Relaxed structures: amorphous SiO2/HfO2 with an oxide layer of 50% Mo and 50% Sr

Each slab has the added oxide between SiO2 below and HfO2 above. Learned potentials melted, quenched and relaxed it. DFT then relaxed only its middle, for up to 12 steps.

A slab (Hf24Mo4O112Si24Sr4), relaxed in r2SCAN:
168
Lattice="10.5 0 0 0 10.5 0 0 0 30" pbc="T T F"
O 7.79 6.24 5.313
O 10.41 6.859 5.303
O 4.939 6.402 5.365
O 6.233 4.165 5.538
O 9.533 4.225 5.644
O 2.525 7.428 5.688
O 0.733 9.463 5.675
O 2.498 0.951 5.853
O 7.831 2.153 5.935
Si 6.339 5.727 5.869
Si 9.263 5.832 5.896
O 10.414 1.648 5.96
Si 0.988 7.881 6.024
O 5.089 1.95 6.097
Si 1.001 0.464 6.301
Si 6.422 2.822 6.406
Si 9.294 2.764 6.369
Si 3.802 6.824 6.48
Si 3.625 1.691 6.765
O 2.949 3.075 7.252
O 4.55 7.909 7.445
O 3.467 5.588 7.514
O 6.349 5.993 7.475
O 9.305 6.053 7.52
O 0.857 7.606 7.626
O 0.977 0.293 7.907
O 1.061 4.887 7.863
O 3.947 0.714 7.998
O 9.174 3.035 7.993
O 6.599 3.22 7.993
O 7.126 8.416 7.95
Si 2.572 4.368 8.126
Si 5.906 7.375 8.18
Si 0.24 6.236 8.256
O 9.079 9.995 8.639
O 6.504 0.295 8.743
Si 7.905 3.385 8.97
Si 7.565 9.588 8.969
Si 4.96 0.53 9.236
Si 0.08 10.303 9.159
O 7.961 4.891 9.618
O 2.723 3.982 9.719
O 5.687 7.094 9.742
O 0.414 6.523 9.847
O 0.835 9.105 9.849
O 4.402 9.737 10.022
O 5.02 1.83 10.205
O 10.313 0.885 10.32
O 7.925 2.398 10.252
O 7.365 9.016 10.505
Si 1.056 7.789 10.758
O 2.721 7.814 10.919
O 5.845 4.323 10.984
Si 6.38 7.828 11.012
Si 7.245 5.123 11.055
Si 2.381 3.652 11.333
Si 3.806 8.944 11.312
Si 5.235 2.871 11.402
O 1.515 2.26 11.53
O 7.267 6.617 11.66
Si 0.249 1.341 11.787
Si 8.046 2.675 11.843
O 3.823 3.2 12.049
O 5.174 8.277 11.979
O 8.168 4.282 12.127
O 1.626 4.775 12.113
O 0.309 7.82 12.132
O 3.235 10.039 12.343
O 9.403 2.079 12.431
O 6.52 2.205 12.381
O 0.393 0.15 12.913
Sr 10.235 5.804 12.982
Si 3.344 0.028 13.901
O 8.151 10.447 13.99
O 2.599 1.338 14.286
O 4.954 10.463 14.283
Mo 9.892 10.208 14.437
Hf 6.527 1.203 14.569
O 1.538 6.355 14.666
O 2.544 9.259 14.721
O 7.902 2.823 14.891
O 5.301 2.853 14.852
O 8.57 5.666 15.003
O 4.323 7.17 15.012
O 10.058 8.602 15.024
Mo 2.663 7.526 15.296
Sr 1.752 3.022 15.649
O 10.281 0.744 15.778
Mo 8.356 4.21 15.936
Sr 6.184 8.58 16.081
O 10.087 3.924 16.177
O 3.638 4.773 16.233
O 6.789 0.476 16.296
O 6.474 4.735 16.34
Mo 4.913 3.551 16.447
O 3.732 2.151 16.819
O 2.318 7.429 17.055
Sr 10.306 6.415 17.204
O 7.998 7.472 17.718
O 5.882 2.58 17.835
O 8.391 4.754 17.91
O 5.11 7.307 17.948
O 1.432 2.09 18.026
O 8.638 2.079 18.02
O 1.643 4.912 18.064
O 1.533 10.048 18.105
O 4.972 10.178 18.101
O 8.629 10.052 18.154
Hf 3.167 0.813 18.338
Hf 6.977 0.835 18.348
O 4.971 4.764 18.332
Hf 10.289 0.865 18.437
Hf 3.324 5.954 18.38
Hf 6.739 6.053 18.435
O 10.363 7.653 19.264
Hf 8.513 8.572 19.514
O 3.473 2.276 19.64
Hf 8.643 3.454 19.614
Hf 1.465 3.574 19.582
O 3.155 7.551 19.629
Hf 5.02 8.706 19.584
Hf 5.234 3.301 19.734
Hf 1.476 8.753 19.672
O 10.304 2.229 19.914
O 6.753 7.45 19.932
O 6.902 2.158 19.996
O 6.772 9.973 19.972
O 10.271 4.72 20.073
O 3.206 4.825 20.114
O 6.878 4.759 20.066
O 3.292 10.065 20.075
O 10.32 10.078 20.101
O 1.547 3.639 21.737
O 5.045 3.638 21.737
O 8.546 3.639 21.738
O 1.544 8.889 21.738
O 5.047 8.889 21.74
O 8.546 8.889 21.74
O 1.547 0.914 21.933
O 5.049 0.913 21.932
O 8.546 0.913 21.937
O 1.55 6.164 21.93
O 5.046 6.164 21.933
O 8.547 6.162 21.936
Hf 3.297 5.05 22.222
Hf 6.795 5.051 22.222
Hf 10.298 5.05 22.221
Hf 3.297 10.301 22.222
Hf 6.796 10.3 22.227
Hf 10.297 10.3 22.224
Hf 1.548 2.386 23.32
Hf 5.048 2.385 23.32
Hf 8.547 2.385 23.322
Hf 1.548 7.634 23.32
Hf 5.046 7.635 23.323
Hf 8.548 7.635 23.323
O 3.298 1.238 23.747
O 10.298 1.237 23.747
O 3.297 3.678 23.693
O 6.793 3.677 23.692
O 10.298 3.676 23.691
O 3.298 6.487 23.749
O 6.795 6.488 23.746
O 10.3 6.485 23.746
O 3.293 8.928 23.692
O 6.796 8.927 23.698
O 10.297 8.925 23.695
O 6.796 1.238 23.751

A slab (Hf24Mo4O112Si24Sr4), relaxed in r2SCAN:
168
Lattice="10.5 0 0 0 10.5 0 0 0 30" pbc="T T F"
O 7.074 5.351 5.305
O 8.519 3.264 5.376
O 4.987 6.878 5.465
O 9.658 9.838 5.496
O 0.181 1.954 5.644
O 5.812 2.971 5.743
O 0.359 4.674 5.656
O 2.232 6.563 5.735
O 10.15 7.222 5.668
O 7.643 7.976 5.745
O 3.707 4.437 5.779
Si 7.146 3.866 5.973
Si 6.57 6.749 5.955
Si 9.993 3.36 6.067
Si 3.713 6.039 6.128
Si 0.732 6.16 6.236
Si 9.18 8.419 6.172
Si 0.029 0.477 6.296
O 3.584 1.677 6.388
Si 4.358 3.107 6.477
O 1.559 10.446 6.504
Si 2.772 0.63 7.346
O 6.54 6.491 7.544
O 7.267 3.893 7.598
O 9.779 0.637 7.74
O 9.819 3.483 7.679
O 3.912 6.239 7.731
O 9.44 8.628 7.791
O 0.684 6.24 7.866
O 3.672 9.899 7.948
O 4.418 3.445 8.047
O 2.139 1.494 8.575
Si 8.556 4.02 8.553
Si 5.299 6.483 8.555
Si 9.726 9.904 8.817
O 8.817 5.601 8.876
O 5.142 7.96 9.227
Si 10.322 6.203 9.251
Si 4.098 9.201 9.336
Si 4.609 3.866 9.579
O 5.502 5.245 9.61
O 0.517 10.221 9.737
O 8.385 10.152 9.683
Si 1.301 1.157 9.943
O 8.404 3.144 9.897
O 9.972 7.617 10.018
O 2.76 8.693 10.084
O 4.813 10.43 10.104
O 0.409 2.462 10.251
O 0.795 5.398 10.299
O 5.283 2.607 10.446
O 3.251 4.268 10.354
Si 5.382 1.064 11.062
Si 9.503 2.754 11.053
Si 2.125 5.139 11.23
Si 8.309 0.016 11.26
O 2.205 0.893 11.256
O 6.817 0.564 11.568
O 2.801 6.615 11.582
Si 9.821 7.911 11.627
Si 2.381 8.18 11.588
O 9.236 1.259 11.677
O 8.818 9.15 11.982
O 0.834 8.292 12.071
O 9.566 3.807 12.223
O 9.251 6.572 12.303
O 4.461 1.13 12.419
O 3.17 9.252 12.547
Si 2.986 0.377 12.584
O 2.045 4.326 12.589
Sr 4.517 3.709 12.957
O 6.976 4.344 13.022
Mo 8.36 5.328 13.45
O 2.351 0.953 13.927
Sr 0.589 3.003 14.021
O 7.586 6.551 14.435
O 4.406 5.44 14.583
O 9.44 4.699 14.693
O 9.181 1.37 14.866
O 3.206 3.151 15.038
O 2.453 6.742 15.604
Mo 3.153 4.881 15.743
Hf 2.896 1.059 15.947
O 5.007 0.879 16.018
O 2.713 9.573 15.966
O 10.084 9.635 16.122
O 1.37 4.416 16.338
Mo 9.654 0.775 16.395
O 0.964 1.493 16.424
Sr 6.045 6.388 16.424
Sr 10.149 6.254 16.587
Si 2.678 8.065 16.579
O 7.033 2.646 16.946
O 4.177 4.816 17.146
O 7.921 0.177 17.198
Mo 6.226 1.106 17.305
O 7.99 5.449 17.279
O 4.092 7.867 17.375
O 9.57 2.523 17.513
O 1.355 7.882 17.526
O 2.981 2.251 17.698
Hf 1.022 3.113 18.066
O 6.04 9.842 18.3
Hf 8.133 3.846 18.4
O 5.445 1.73 18.725
O 10.09 4.722 18.748
O 9.796 10.292 18.775
O 2.629 9.77 18.916
O 6.065 4.448 18.987
O 2.416 4.465 18.997
Hf 7.922 9.193 19.019
Hf 4.21 3.418 19.065
O 9.371 7.691 19.12
Hf 4.52 8.797 19.207
Hf 0.735 8.851 19.165
O 6.523 7.662 19.421
O 0.913 1.882 19.724
O 8.414 2.447 19.956
O 4.14 7.061 20.104
Hf 9.847 5.97 20.34
O 1.106 7.222 20.29
Hf 9.624 1.057 20.441
Hf 6.024 5.925 20.375
Hf 2.627 0.67 20.467
O 3.67 2.268 20.484
Hf 2.554 5.801 20.491
O 7.96 5.251 20.655
O 8.095 10.004 20.751
O 4.355 4.725 20.878
O 4.241 9.9 20.873
O 0.846 10.025 20.92
O 0.831 4.782 21.021
O 2.618 0.708 22.549
O 6.123 0.705 22.549
O 6.122 5.955 22.546
O 9.623 5.956 22.546
O 9.621 0.708 22.552
O 2.617 5.959 22.551
O 2.621 3.429 22.746
O 6.121 3.428 22.739
O 9.622 3.428 22.748
O 2.62 8.681 22.748
O 6.122 8.677 22.742
O 9.62 8.679 22.743
Hf 0.872 4.544 23.035
Hf 4.371 4.543 23.03
Hf 7.872 4.542 23.029
Hf 0.869 9.795 23.035
Hf 4.372 9.793 23.032
Hf 7.871 9.794 23.033
Hf 2.621 1.956 24.135
Hf 6.121 1.957 24.132
Hf 9.62 1.957 24.139
Hf 2.62 7.207 24.136
Hf 6.122 7.205 24.132
Hf 9.62 7.206 24.132
O 0.871 0.662 24.51
O 4.37 0.66 24.504
O 7.871 0.662 24.509
O 0.869 5.912 24.509
O 4.373 5.91 24.505
O 7.872 5.911 24.502
O 0.871 3.105 24.562
O 4.372 3.102 24.557
O 7.867 3.105 24.559
O 0.868 8.354 24.56
O 4.372 8.352 24.559
O 7.87 8.353 24.559

A slab (Hf24Mo4O112Si24Sr4), relaxed in r2SCAN:
168
Lattice="10.5 0 0 0 10.5 0 0 0 30" pbc="T T F"
O 1.726 0.815 5.318
O 8.563 4.352 5.371
O 9.904 9.843 5.439
O 4.494 1.259 5.517
O 8.873 7.211 5.451
O 7.326 1.817 5.642
O 9.898 2.016 5.676
O 2.766 3.223 5.699
O 5.592 3.574 5.923
Si 0.227 0.651 5.98
Si 2.967 1.622 6.01
Si 8.208 5.837 6.027
O 6.58 5.995 5.98
Si 8.563 2.838 6.057
Si 5.797 2.002 6.184
O 1.761 5.754 6.204
Si 9.53 8.482 6.266
Si 2.728 4.519 6.653
Si 5.654 4.928 6.788
O 0.451 7.987 6.821
O 4.114 5.325 6.914
Si 1.43 6.865 7.355
O 8.553 8.902 7.48
O 0.432 0.506 7.596
O 2.876 1.287 7.604
O 8.64 5.703 7.598
O 8.455 3.114 7.671
O 5.712 1.647 7.755
O 2.737 7.598 7.985
O 2.188 3.916 8.068
O 6.353 4.644 8.235
Si 7.969 4.474 8.445
Si 1.719 0.686 8.579
O 0.811 6.047 8.607
O 6.681 10.021 8.898
Si 8.082 9.222 8.977
Si 6.307 1.102 9.156
O 1.729 9.674 9.172
Si 1.593 4.792 9.322
Si 2.822 8.527 9.264
O 4.222 9.303 9.276
O 9.381 9.731 9.798
O 1.753 1.558 9.938
O 7.467 7.941 9.871
O 7.488 1.848 9.968
O 8.364 4.627 9.957
O 5.063 1.07 10.212
O 2.897 5.158 10.229
O 0.497 4.134 10.324
O 5.149 6.72 10.465
Si 4.555 10.112 10.633
O 2.701 7.693 10.656
Si 9.521 4.327 11.028
Si 3.655 6.365 11.03
Si 6.304 7.756 10.991
Si 9.729 9.838 11.407
Si 1.956 0.991 11.469
O 5.577 9.178 11.456
Si 7.908 1.829 11.606
O 3.26 10.388 11.597
O 9.141 2.935 11.739
O 0.697 10.483 11.755
O 8.6 0.376 11.892
O 9.581 5.585 12.012
O 9.757 8.327 12.009
O 6.878 7.26 12.397
O 2.378 2.122 12.477
O 6.688 2.082 12.561
O 3.572 6.189 12.593
Si 9.877 6.943 12.905
Sr 1.959 4.423 13.259
Sr 2.495 8.326 13.276
O 0.838 6.713 13.465
Sr 4.715 1.549 13.608
Si 7.15 7.202 13.992
O 8.752 6.978 14.089
O 8.576 9.738 14.171
O 4.209 3.862 14.406
O 6.478 5.733 14.402
O 0.758 9.611 14.656
O 6.527 8.3 14.981
O 1.344 1.818 15.059
O 3.381 10.341 15.092
Mo 5.409 4.67 15.401
Mo 1.693 0.227 15.561
O 1.813 5.013 15.64
O 2.795 7.593 15.746
Mo 8.055 9.936 15.746
O 6.458 0.408 15.944
O 6.465 3.395 16.041
O 9.231 0.701 16.35
O 4.683 5.663 16.61
Mo 1.787 6.418 16.614
O 0.051 6.824 16.678
Sr 4.867 8.733 16.833
O 8.468 8.599 16.883
O 4.376 2.107 17.28
O 1.318 0.234 17.46
Hf 6.319 1.876 17.507
O 1.221 2.811 17.849
Hf 10.046 1.696 17.95
O 8.289 2.66 17.938
Hf 9.104 7.008 18.154
O 2.149 5.545 18.257
O 2.107 7.973 18.277
Hf 2.901 1.68 18.5
O 7.152 6.829 18.496
O 3.767 10.245 18.479
O 6.796 0.208 18.619
O 9.587 5.148 18.975
O 6.174 3.304 19.085
O 9.773 0.166 19.203
Hf 1.048 9.418 19.215
Hf 0.97 4.191 19.419
O 9.989 8.147 19.413
O 2.899 3.331 19.698
O 10.064 2.773 19.813
Hf 8.187 3.59 19.776
Hf 2.914 6.831 19.833
O 4.619 8.142 19.868
O 2.039 0.59 20.107
O 4.548 5.568 20.099
Hf 7.992 10.407 20.092
Hf 6.205 6.887 20.2
O 4.523 1.511 20.329
Hf 3.943 10.103 20.408
Hf 4.776 3.52 20.46
O 2.226 8.625 20.73
O 7.21 8.659 20.747
O 7.629 1.748 20.764
O 7.186 5.11 20.763
O 1.791 5.44 20.766
O 0.539 3.41 22.369
O 5.789 3.411 22.375
O 0.537 6.912 22.371
O 5.787 6.913 22.376
O 0.537 10.41 22.37
O 5.786 10.412 22.376
O 3.068 3.412 22.569
O 8.316 3.412 22.573
O 3.066 6.911 22.57
O 8.314 6.914 22.574
O 3.065 10.412 22.57
O 8.314 10.412 22.573
Hf 1.954 1.662 22.854
Hf 7.203 1.663 22.861
Hf 1.955 5.16 22.854
Hf 7.205 5.162 22.86
Hf 1.953 8.661 22.854
Hf 7.201 8.663 22.863
Hf 4.54 3.41 23.96
Hf 9.792 3.411 23.957
Hf 4.537 6.91 23.96
Hf 9.79 6.912 23.957
Hf 4.537 10.411 23.96
Hf 9.79 10.411 23.957
O 0.585 1.662 24.325
O 5.834 1.661 24.333
O 0.586 5.159 24.325
O 5.834 5.161 24.33
O 0.585 8.662 24.328
O 5.833 8.661 24.335
O 3.392 1.662 24.383
O 8.645 1.662 24.386
O 3.393 5.161 24.384
O 8.646 5.164 24.385
O 3.392 8.661 24.382
O 8.645 8.664 24.386

A slab (Hf24Mo4O112Si24Sr4), relaxed in r2SCAN:
168
Lattice="10.5 0 0 0 10.5 0 0 0 30" pbc="T T F"
O 9.453 1.031 5.292
O 2.692 1.472 5.304
O 0.976 9.902 5.284
O 3.265 4.152 5.527
O 4.354 6.725 5.55
O 9.105 8.671 5.49
O 3.424 9.337 5.477
O 8.498 3.562 5.673
Si 9.963 10.041 5.803
O 0.69 3.065 5.922
Si 2.359 10.477 5.899
O 5.934 4.643 5.962
O 8.193 6.123 6.017
Si 9.647 2.476 6.087
Si 2.338 2.895 6.054
Si 4.397 5.188 6.165
Si 4.208 8.184 6.297
Si 7.524 4.675 6.402
Si 8.807 7.499 6.624
O 5.645 8.907 6.575
O 9.979 10.101 7.425
O 2.252 0.192 7.531
O 10.143 7.243 7.487
O 9.347 2.107 7.65
O 2.799 2.696 7.611
O 3.351 7.867 7.65
O 3.961 5.355 7.733
O 7.769 8.031 7.73
O 7.481 0.161 7.777
Si 6.704 9.219 7.76
O 7.533 4.379 7.988
Si 9.003 0.622 8.207
Si 2.952 1.328 8.476
Si 3.072 6.487 8.485
O 1.5 6.109 8.619
O 4.458 0.77 8.739
Si 10.436 6.455 8.862
O 9.489 5.262 9.16
O 5.923 9.141 9.159
Si 8.193 4.071 9.502
O 9.328 0.283 9.744
O 7.087 2.685 9.801
O 2.243 1.506 9.923
Sr 1.258 9.604 9.941
Si 4.985 10.213 9.883
O 3.539 6.827 10.008
O 10.274 7.678 9.99
O 9.412 3.071 10.095
O 3.884 3.641 10.546
O 3.784 9.373 10.562
O 7.494 5.009 10.674
O 7.708 7.712 10.845
O 5.701 0.641 10.951
Si 2.561 2.768 10.976
Si 6.699 1.909 11.136
O 1.245 3.63 11.12
Si 3.362 7.884 11.265
Si 9.275 7.913 11.268
Si 9.276 0.474 11.37
Si 10.239 3.092 11.471
Si 7.72 6.235 11.659
O 1.898 8.242 11.733
O 0.033 1.402 11.786
O 7.94 1.144 11.911
O 9.614 9.429 11.85
Si 4.477 3.464 12.109
O 5.959 2.865 12.227
O 9.25 6.607 12.241
O 3.252 2.367 12.417
O 4.392 7.434 12.431
O 9.535 3.748 12.679
O 6.627 6.162 12.813
O 4.35 4.81 12.948
Si 5.076 6.228 13.248
Sr 9.667 3.058 14.831
Sr 0.911 9.773 14.768
O 5.094 6.43 14.854
O 2.25 7.572 15.082
O 1.291 1.669 15.255
O 0.436 5.05 15.34
O 10.088 7.796 15.403
O 7.693 5.081 15.532
Mo 0.891 6.73 15.785
O 9.349 0.48 15.937
Mo 6.158 5.592 16.186
O 3.525 2.027 16.824
O 5.464 4.194 16.849
Mo 1.879 1.701 16.946
O 8.364 2.704 17.041
O 1.613 10.437 17.365
Mo 8.594 1.001 17.455
Sr 9.317 4.96 17.476
O 6.512 6.683 17.533
O 7.119 0.035 17.627
O 0.899 3.136 17.631
O 0.935 6.637 17.566
O 9.925 0.794 18.689
O 2.18 1.595 19.414
O 5.162 1.587 19.405
O 7.779 4.968 19.393
O 2.446 8.525 19.425
O 10.444 8.503 19.374
O 5.206 8.585 19.376
O 7.678 1.678 19.467
O 2.489 5.097 19.465
O 5.274 5.051 19.495
O 10.472 5.103 19.494
O 7.686 8.536 19.525
Hf 1.172 10.142 19.552
Hf 1.282 3.492 19.687
Hf 1.155 6.843 19.732
Hf 6.367 6.864 19.713
Hf 6.35 10.283 19.686
Hf 6.312 3.3 19.832
Hf 3.729 1.534 20.902
O 10.165 3.098 20.858
Hf 9.077 8.549 20.931
Hf 3.805 8.582 20.932
Hf 8.987 1.471 20.989
Hf 9.021 5.045 20.977
Hf 3.842 5.098 20.974
O 10.21 10.366 21.068
O 10.171 6.812 21.206
O 4.936 6.855 21.192
O 4.901 10.331 21.175
O 4.895 3.277 21.261
O 2.376 10.304 21.314
O 2.4 3.319 21.395
O 7.626 3.332 21.433
O 7.642 6.714 21.371
O 2.404 6.813 21.4
O 7.611 10.327 21.372
O 3.528 1.555 23.067
O 8.778 1.554 23.068
O 3.527 5.048 23.065
O 8.777 5.051 23.069
O 3.526 8.553 23.062
O 8.775 8.552 23.067
O 6.249 1.549 23.256
O 1 1.557 23.263
O 6.249 5.046 23.261
O 0.998 5.052 23.261
O 6.248 8.548 23.259
O 0.998 8.553 23.262
Hf 7.367 3.299 23.549
Hf 2.112 6.802 23.546
Hf 2.114 10.305 23.549
Hf 7.365 10.3 23.549
Hf 2.117 3.305 23.551
Hf 7.363 6.798 23.55
Hf 4.782 1.548 24.65
Hf 4.776 8.547 24.647
Hf 10.03 1.554 24.654
Hf 4.778 5.046 24.65
Hf 10.03 5.051 24.653
Hf 10.027 8.551 24.652
O 3.486 3.303 25.026
O 8.736 3.302 25.026
O 3.482 6.803 25.018
O 8.732 6.805 25.025
O 3.484 10.3 25.022
O 8.733 10.302 25.024
O 0.678 3.305 25.079
O 5.928 3.295 25.075
O 0.674 6.801 25.075
O 5.923 6.796 25.074
O 0.675 10.304 25.074
O 5.926 10.298 25.072

A slab (Hf24Mo4O112Si24Sr4), relaxed in r2SCAN:
168
Lattice="10.5 0 0 0 10.5 0 0 0 30" pbc="T T F"
O 9.097 1.572 5.244
O 8.231 4.339 5.332
O 7.171 6.848 5.334
O 8.261 9.441 5.39
O 0.413 10.182 5.633
Si 9.341 0.075 5.895
Si 8.939 3.014 6.036
O 5.529 4.785 6.004
Si 7.1 5.345 6.014
Si 7.196 8.347 6.022
O 5.653 8.899 6.04
O 3.192 10.084 5.985
O 5.599 0.946 6.218
O 10.487 3.394 6.547
O 2.897 3.779 6.457
Si 4.717 10.113 6.605
Si 1.708 10.411 6.617
O 1.726 1.472 7.055
O 7.702 2.66 7.059
Si 1.526 3.075 7.121
Si 4.393 4.19 7.063
Si 6.295 1.896 7.356
O 9.164 0.213 7.513
O 7.541 5.536 7.574
O 7.702 8.119 7.551
O 5.116 2.912 7.759
O 1.435 9.415 7.873
O 4.487 10.1 8.214
O 4.138 5.215 8.296
O 6.744 0.899 8.548
Si 7.386 6.855 8.518
O 3.189 7.605 8.61
O 1.603 3.578 8.654
Si 8.28 0.438 8.833
O 5.848 6.997 9.017
Si 4.295 6.556 9.154
Si 2.081 8.652 9.177
O 9.094 1.655 9.53
O 3.401 1.685 9.602
Si 4.05 0.192 9.696
O 8.275 6.997 9.827
O 8.239 9.662 9.785
Si 2.288 2.824 9.973
O 0.968 7.903 10.104
O 2.841 9.704 10.149
O 1.027 2.122 10.695
O 3.935 6.282 10.702
Si 8.087 8.362 10.707
O 5.254 0.119 10.796
Si 9.919 2.074 10.842
O 3.015 3.857 10.993
O 9.375 3.561 11.209
Si 0.275 7.56 11.536
O 6.678 8.469 11.487
Si 3.959 4.988 11.678
O 0.012 5.955 11.666
O 9.33 8.285 11.697
O 9.649 0.879 11.894
O 5.518 4.52 11.867
Si 5.919 9.801 12.06
Si 9.431 4.851 12.175
O 7.968 5.546 12.335
O 7.194 0.134 12.797
O 1.055 8.194 12.801
Si 6.504 5.201 13.011
O 4.76 9.491 13.117
Si 8.814 0.474 13.211
O 3.465 5.437 13.165
O 5.804 6.595 13.543
O 9.898 4.268 13.617
O 9.544 9.696 13.934
O 3.914 1.208 14.011
O 8.707 1.759 14.137
Si 0.462 8.853 14.182
O 6.67 4.301 14.293
Sr 6.332 2.065 14.413
O 3.269 7.952 14.646
Mo 4.159 6.45 14.678
O 1.583 9.927 14.727
Mo 3.673 10.157 14.723
Mo 9.927 3.32 15.216
O 0.069 7.684 15.226
O 0.655 2.026 15.397
Sr 7.7 7.592 15.369
O 5.105 9.797 15.687
O 3.421 5.379 15.931
O 5.338 6.951 15.991
O 0.211 4.555 16.085
O 3.069 0.511 16.35
O 8.478 3.092 16.279
O 7.613 9.931 16.265
O 5.641 1.618 16.726
Hf 1.114 0.554 16.803
O 0.137 9.477 17.161
Mo 6.4 0.097 17.309
Hf 0.285 7.55 17.306
O 8.884 6.914 17.376
Sr 3.633 2.612 17.62
Hf 4.197 6.364 17.803
O 2.256 7.228 17.928
O 10.319 1.66 18.018
Hf 8.629 2.925 18.321
O 6.077 6.811 18.4
O 5.571 9.465 18.357
O 9.497 4.609 18.487
O 7.402 1.036 18.586
O 4.288 4.612 18.67
O 2.066 0.748 18.78
O 6.99 4.112 18.926
Hf 7.958 6.045 18.979
O 0.265 8.027 19.356
O 3.986 7.054 19.735
O 7.781 8.027 19.719
Hf 0.263 0.924 19.956
O 4.295 2.296 19.982
Hf 5.712 8.072 20.118
O 9.208 2.276 20.215
Hf 2.247 7.98 20.154
Hf 5.515 4.131 20.282
Sr 0.404 4.471 20.366
O 3.937 9.445 20.431
Hf 3.193 0.781 20.593
O 9.143 6.114 20.621
O 9.283 10.16 20.555
Hf 7.644 0.888 20.651
Hf 9.387 8.047 20.845
O 1.432 2.243 20.935
O 6.225 6.038 20.921
O 1.425 9.841 20.992
O 6.61 2.614 21.084
O 1.494 6.428 21.08
O 6.526 9.79 21.071
O 2.772 0.927 22.669
O 8.024 0.935 22.676
O 2.774 4.431 22.67
O 8.024 4.425 22.675
O 2.774 7.929 22.674
O 8.023 7.929 22.675
O 0.245 0.929 22.864
O 5.496 0.93 22.865
O 0.246 4.431 22.867
O 5.496 4.428 22.868
O 0.245 7.93 22.868
O 5.497 7.929 22.869
Hf 1.361 2.68 23.151
Hf 6.614 2.679 23.161
Hf 1.362 6.18 23.156
Hf 6.611 6.178 23.158
Hf 1.361 9.68 23.155
Hf 6.611 9.681 23.156
Hf 4.024 0.928 24.254
Hf 9.277 0.929 24.259
Hf 4.024 4.427 24.257
Hf 9.277 4.428 24.26
Hf 4.026 7.928 24.258
Hf 9.276 7.929 24.258
O 2.73 2.68 24.624
O 7.981 2.682 24.638
O 2.73 6.18 24.631
O 7.981 6.18 24.631
O 2.731 9.683 24.629
O 7.981 9.683 24.629
O 5.172 2.677 24.683
O 10.425 2.678 24.68
O 5.172 6.178 24.683
O 10.423 6.179 24.682
O 5.171 9.679 24.68
O 10.423 9.679 24.682
